Relaxed crystal structures

LiCuCoF6 (Pc), relaxed in r2SCAN+U:
{"group": "Pn", "cell": {"a": 4.835, "b": 5.487, "c": 9.978, "beta": 109.79}, "sites": [["Li", "2a", 0, 0.3676, 0], ["Cu", "2a", -0.0977, 0.0098, 0.4693], ["Co", "2a", -0.3593, 0.1415, 0.7261], ["F", "2a", 0.1962, 0.6309, 0.1038], ["F", "2a", 0.7321, 0.8562, 0.1041], ["F", "2a", 0.0394, 0.1242, 0.3233], ["F", "2a", 0.5571, 0.8613, 0.3455], ["F", "2a", 0.6111, 0.3257, 0.8835], ["F", "2a", 0.7455, 0.8892, 0.6087]]}

LiCuCoF6 (Pc), relaxed in r2SCAN+U:
{"group": "Pn", "cell": {"a": 4.539, "b": 4.549, "c": 9.271, "beta": 91.67}, "sites": [["Li", "2a", 0, 0.2381, 0], ["Cu", "2a", -0.0011, 0.2531, 0.3354], ["Co", "2a", -0.0065, 0.2594, 0.6679], ["F", "2a", 0.2965, 0.5327, 0.0144], ["F", "2a", 0.691, 0.9297, 0.0038], ["F", "2a", 0.3005, 0.5483, 0.3324], ["F", "2a", 0.7045, 0.9523, 0.3279], ["F", "2a", 0.2936, 0.5508, 0.675], ["F", "2a", 0.7112, 0.9709, 0.664]]}

CoMnF6 (C2/c), relaxed in r2SCAN+U:
{"group": "I2/a", "cell": {"a": 7.243, "b": 10.308, "c": 7.266, "beta": 91.29}, "sites": [["Mn", "4a", 0, 0, 0], ["Co", "4d", 0.25, 0.25, 0.25], ["F", "4e", 0.25, -0.061, 0], ["F", "4e", 0.25, 0.3119, 0], ["F", "8f", 0.0603, 0.1172, 0.1805], ["F", "8f", 0.0669, 0.1335, -0.1948]]}

CsCuCoF6 (C2/c), relaxed in r2SCAN+U:
{"group": "I2/a", "cell": {"a": 7.107, "b": 10.42, "c": 7.42, "beta": 91.18}, "sites": [["Cs", "4e", 0.25, 0.6271, 0], ["Cu", "4a", 0, 0, 0], ["Co", "4d", 0.25, 0.25, 0.25], ["F", "4e", 0.25, -0.0682, 0], ["F", "4e", 0.25, 0.3139, 0], ["F", "8f", 0.0645, 0.1148, 0.193], ["F", "8f", 0.0515, 0.1419, -0.2062]]}

RbCuCoF6 (Cc), relaxed in r2SCAN+U:
{"group": "Cc", "cell": {"a": 10.028, "b": 10.358, "c": 7.007, "beta": 132.55}, "sites": [["Rb", "4a", 0, 0.1331, 0], ["Cu", "4a", 0.0206, 0.4998, 0.2907], ["Co", "4a", 0.2715, 0.2497, 0.7913], ["F", "4a", 0.0218, 0.1861, 0.545], ["F", "4a", 0.0232, 0.4277, 0.0433], ["F", "4a", 0.2176, 0.3895, 0.9198], ["F", "4a", 0.2339, 0.3565, 0.5488], ["F", "4a", 0.312, 0.147, 0.0413], ["F", "4a", 0.3246, 0.111, 0.6626]]}
